Relaxed surfaces of Sc28As24Te8K (P-3m1)

Miller indices refer to the conventional cell with roughly a = 7.7 Å, c = 27.9 Å. A slab's termination, or an adsorbate's site, needn't be the most stable one. Unless it was free, the lattice is the bulk crystal's, which may come from another functional.

A (0001) slab (48 As, 2 K, 56 Sc and 16 Te atoms), relaxed in r2SCAN+rVV10:
122
Lattice="7.7502 0 0 0 13.4237 0 0 0 43.3144" pbc="T T F"
K 0 13.398 7.939
Te 1.968 1.147 10.408
Te 5.782 1.147 10.408
Te 0 4.502 10.379
Te 3.875 4.503 10.383
Te 1.942 7.816 10.384
Te 5.808 7.816 10.384
Te 0 11.127 10.407
Te 3.875 11.162 10.381
Sc 1.938 3.382 12.202
Sc 5.812 3.382 12.202
Sc 0 6.717 12.209
Sc 3.875 6.714 12.213
Sc 1.952 10.049 12.208
Sc 5.798 10.049 12.208
Sc 0 13.419 12.19
Sc 3.875 13.401 12.203
As 0 2.238 13.777
As 3.875 2.236 13.779
As 1.937 5.598 13.8
As 5.814 5.598 13.8
As 0 8.948 13.795
As 3.875 8.943 13.805
As 1.934 12.3 13.783
As 5.817 12.3 13.783
Sc 1.937 1.119 15.356
Sc 5.813 1.119 15.356
Sc 0 4.472 15.365
Sc 3.875 4.472 15.366
Sc 1.935 7.829 15.373
Sc 5.815 7.829 15.373
Sc 0 11.184 15.363
Sc 3.875 11.186 15.365
As 0 0.001 16.937
As 3.875 0.001 16.937
As 1.938 3.353 16.94
As 5.813 3.353 16.94
As 0 6.709 16.947
As 3.875 6.709 16.946
As 1.938 10.069 16.944
As 5.812 10.069 16.944
Sc 0 2.236 18.512
Sc 3.875 2.236 18.512
Sc 1.938 5.591 18.515
Sc 5.812 5.591 18.515
Sc 0 8.949 18.515
Sc 3.875 8.948 18.515
Sc 1.937 12.306 18.511
Sc 5.813 12.306 18.511
As 1.938 1.118 20.085
As 5.813 1.118 20.085
As 0 4.473 20.086
As 3.875 4.473 20.086
As 1.938 7.83 20.087
As 5.813 7.83 20.087
As 0 11.187 20.085
As 3.875 11.187 20.085
Sc 0 0 21.656
Sc 3.875 0 21.656
Sc 1.938 3.356 21.657
Sc 5.813 3.356 21.657
Sc 0 6.712 21.658
Sc 3.875 6.711 21.658
Sc 1.938 10.068 21.657
Sc 5.813 10.068 21.657
As 0 2.239 23.228
As 3.875 2.239 23.228
As 1.937 5.593 23.229
As 5.813 5.593 23.229
As 0 8.948 23.229
As 3.875 8.948 23.229
As 1.938 12.306 23.228
As 5.813 12.306 23.228
Sc 1.937 1.121 24.799
Sc 5.813 1.121 24.799
Sc 0 4.476 24.802
Sc 3.875 4.476 24.803
Sc 1.938 7.83 24.803
Sc 5.812 7.83 24.803
Sc 0 11.187 24.8
Sc 3.875 11.187 24.8
As 0 0.003 26.368
As 3.875 0.003 26.367
As 1.938 3.359 26.374
As 5.813 3.359 26.374
As 0 6.711 26.378
As 3.875 6.711 26.377
As 1.937 10.066 26.371
As 5.813 10.066 26.371
Sc 0 2.24 27.949
Sc 3.875 2.24 27.949
Sc 0 8.949 27.95
Sc 1.94 12.307 27.941
Sc 5.81 12.307 27.941
Sc 1.938 5.593 27.958
Sc 5.812 5.593 27.958
Sc 3.875 8.951 27.951
As 1.938 1.114 29.515
As 5.812 1.114 29.515
As 0 4.475 29.536
As 3.875 4.474 29.537
As 1.942 7.836 29.531
As 5.809 7.836 29.531
As 0 11.193 29.51
As 3.875 11.188 29.519
Sc 1.937 3.329 31.112
Sc 5.813 3.329 31.112
Sc 0 6.735 31.111
Sc 3.875 6.716 31.125
Sc 1.923 10.087 31.106
Sc 5.827 10.087 31.106
Sc 0 13.421 31.101
Sc 3.875 13.418 31.105
Te 0 2.208 32.931
Te 3.875 2.21 32.935
Te 1.907 5.565 32.906
Te 5.844 5.565 32.906
Te 0 8.974 32.933
Te 3.875 9.008 32.907
Te 1.933 12.32 32.93
Te 5.817 12.32 32.93
K 3.875 6.737 35.376

A (01-13) slab (48 As, 2 K, 56 Sc and 16 Te atoms), relaxed in r2SCAN+rVV10 with the first 61 atoms held:
122
Lattice="7.7502 0 0 -3.8751 34.2891 0 0 0 24.2642" pbc="T T F"
Te 3.875 11.723 10.463
Te 0 11.764 10.467
Sc 1.926 9.625 10.645
Sc 5.824 9.625 10.645
Sc 1.937 1.889 10.721
Sc 5.813 1.889 10.721
As 0 3.817 10.704
As 3.875 3.817 10.704
Sc 1.939 5.753 10.683
Sc 5.811 5.753 10.683
As 0 7.679 10.662
As 3.875 7.686 10.661
As 0 34.247 10.74
As 3.875 34.247 10.74
K 3.875 15.174 10.757
Sc -1.939 24.595 10.832
Sc 1.939 24.595 10.832
As 0 26.531 10.81
As 3.875 26.531 10.81
Sc -1.937 28.458 10.793
Sc 1.937 28.458 10.793
As 0 30.39 10.774
As 3.875 30.39 10.774
Sc -1.938 32.318 10.757
Sc 1.938 32.318 10.757
Sc -1.926 20.722 10.869
Sc 1.926 20.722 10.869
As 0 22.669 10.852
As 3.875 22.662 10.853
Te 0 18.584 11.047
Te 3.875 18.625 11.051
Te 1.914 13.718 13.213
Te 5.837 13.718 13.213
Sc 0 11.584 13.345
Sc 3.875 11.601 13.349
Sc 0 3.86 13.437
Sc 3.875 3.86 13.437
As 1.937 5.788 13.421
As 5.813 5.788 13.421
Sc 0 7.723 13.398
Sc 3.875 7.723 13.397
As 1.941 9.653 13.383
As 5.81 9.653 13.383
Sc 0 0 13.473
Sc 3.875 0 13.473
As 1.938 1.929 13.456
As 5.813 1.929 13.456
Sc 0 26.567 13.55
Sc 3.875 26.566 13.548
As -1.938 28.502 13.526
As 1.938 28.502 13.526
Sc 0 30.429 13.51
Sc 3.875 30.429 13.51
As -1.937 32.36 13.491
As 1.937 32.36 13.491
Sc 0 22.688 13.598
Sc 3.875 22.705 13.602
As -1.935 24.637 13.564
As 1.935 24.637 13.564
Te -1.961 20.572 13.734
Te 1.961 20.572 13.734
Te 1.956 16.863 7.613
Te 5.794 16.863 7.613
Te 1.932 9.533 7.688
Te 5.819 9.533 7.688
As 1.937 1.797 7.914
As 5.813 1.797 7.914
As 1.939 5.58 7.884
As 5.811 5.58 7.884
As -1.937 32.273 7.95
As 1.937 32.273 7.95
Sc 0 7.471 8.012
Sc 3.875 7.475 8.008
As -1.938 24.627 8.023
As 1.938 24.627 8.023
As -1.938 28.448 7.986
As 1.938 28.448 7.986
Sc 0 3.7 8.07
Sc 3.875 3.699 8.071
As -1.932 20.816 8.079
As 1.932 20.816 8.079
Sc 0 30.353 8.139
Sc 3.875 30.354 8.139
Sc 0 34.181 8.105
Sc 3.875 34.181 8.105
Sc 0 18.858 8.205
Sc 3.875 18.885 8.203
Sc 0 22.696 8.214
Sc 3.875 22.695 8.217
Sc 0 26.52 8.175
Sc 3.875 26.521 8.175
K 0 17.342 14.411
Te 3.875 15.411 15.768
Sc 1.949 9.589 16.017
Sc 5.801 9.589 16.017
Sc 1.938 1.957 16.091
Sc 5.812 1.957 16.091
Sc 1.935 5.78 16.055
Sc 5.815 5.78 16.055
As 0 11.437 16.102
Sc 1.898 13.374 16.072
Sc 5.852 13.374 16.072
Sc -1.938 32.424 16.125
Sc 1.938 32.424 16.125
As 0 3.859 16.246
As 3.875 3.861 16.245
As 0 7.675 16.211
As 3.875 7.668 16.205
As 3.875 11.485 16.201
Sc -1.937 24.852 16.218
Sc 1.937 24.852 16.218
Sc -1.938 28.621 16.16
Sc 1.938 28.621 16.16
As 0 0.042 16.281
As 3.875 0.042 16.282
As 0 26.744 16.35
As 3.875 26.744 16.347
As 0 30.523 16.317
As 3.875 30.523 16.318
Te 0 22.796 16.561
Te 3.875 22.801 16.569
Te 0 15.138 17.172

A (01-12) slab (48 As, 2 K, 56 Sc and 16 Te atoms), relaxed in r2SCAN+rVV10 with the first 49 atoms held:
122
Lattice="7.7502 0 0 0 30.8302 0 0 0 28.9185" pbc="T T F"
As 0 26.585 11.994
As 3.875 26.585 11.994
Te 1.914 13.549 12.101
Te 5.837 13.549 12.101
Sc 1.937 28.485 12.317
Sc 5.813 28.485 12.317
As 0 30.39 12.639
As 3.875 30.39 12.639
Sc 1.938 1.461 12.962
Sc 5.813 1.461 12.962
As 0 3.363 13.285
As 3.875 3.363 13.284
Sc 1.938 5.267 13.606
Sc 5.812 5.267 13.606
Te 1.961 20.204 13.822
Te 5.789 20.204 13.822
As 0 7.167 13.929
As 3.875 7.168 13.929
Sc 0 22.311 14.061
Sc 3.875 22.327 14.068
Sc 1.936 9.077 14.249
Sc 5.814 9.077 14.249
As 1.935 24.235 14.371
As 5.816 24.235 14.371
As 0 10.984 14.569
As 3.875 10.976 14.569
Sc 0 26.137 14.697
Sc 3.875 26.137 14.696
Sc 1.949 12.896 14.895
Sc 5.801 12.896 14.895
As 1.938 28.046 15.015
As 5.812 28.046 15.015
Te 0 14.992 15.085
Te 3.875 15.032 15.096
Sc 0 29.947 15.338
Sc 3.875 29.947 15.339
As 1.937 1.021 15.66
As 5.813 1.021 15.66
Sc 0 2.922 15.983
Sc 3.875 2.922 15.983
K 0 18.337 15.983
As 1.937 4.824 16.306
As 5.813 4.824 16.306
Sc 0 6.728 16.627
Sc 3.875 6.728 16.627
Te 3.875 21.643 16.869
Te 0 21.683 16.881
As 1.938 8.629 16.951
As 5.812 8.629 16.951
Te 1.966 17.814 6.869
Te 5.784 17.814 6.869
Sc 0 19.621 7.917
Sc 3.875 19.65 7.934
As 1.932 21.537 8.261
As 5.818 21.537 8.261
Sc 0 23.325 8.778
Sc 3.875 23.322 8.78
As 1.938 25.248 8.918
As 5.812 25.248 8.918
K 3.875 15.691 9.326
Sc 0 27.075 9.403
Sc 3.875 27.077 9.402
As 1.937 29.001 9.557
As 5.813 29.001 9.557
Sc 0 0.018 10.044
Sc 3.875 0.018 10.044
As 1.938 1.944 10.196
As 5.812 1.944 10.196
Te 0 18.74 10.601
Sc 0 3.802 10.687
Sc 3.875 3.802 10.686
Te 3.875 18.791 10.651
As 1.937 5.728 10.836
As 5.813 5.728 10.836
Sc 1.919 20.859 10.995
Sc 5.832 20.859 10.995
Sc 0 7.588 11.327
Sc 3.875 7.586 11.328
As 0 22.795 11.386
As 3.875 22.785 11.382
As 1.942 9.514 11.475
As 5.809 9.514 11.475
Sc 1.94 24.685 11.657
Sc 5.81 24.685 11.657
Sc 0 11.364 11.959
Sc 3.875 11.374 11.963
Sc 1.952 23.835 16.99
Sc 5.798 23.835 16.99
Sc 0 10.506 17.282
Sc 3.875 10.508 17.279
As 0 25.695 17.465
As 3.875 25.703 17.47
As 1.937 12.409 17.564
As 5.813 12.409 17.564
Sc 1.935 27.62 17.617
Sc 5.815 27.62 17.617
Sc 0 14.292 17.947
Sc 3.875 14.314 17.907
As 0 29.483 18.108
As 3.875 29.482 18.106
Sc 1.938 0.573 18.257
Sc 5.812 0.573 18.257
Te 1.969 16.463 18.316
Te 5.781 16.463 18.316
As 0 2.431 18.747
As 3.875 2.431 18.747
Sc 1.938 4.35 18.897
Sc 5.812 4.35 18.897
As 0 6.195 19.384
As 3.875 6.197 19.387
Sc 1.934 8.107 19.538
Sc 5.817 8.107 19.538
As 0 9.933 20.032
As 3.875 9.927 20.014
Sc 1.957 11.831 20.156
Sc 5.794 11.831 20.156
As 0 13.593 20.594
As 3.875 13.632 20.732
Te 3.875 17.535 20.873
Sc 1.879 15.466 21.011
Sc 5.871 15.466 21.011
Te 0 16.83 22.55
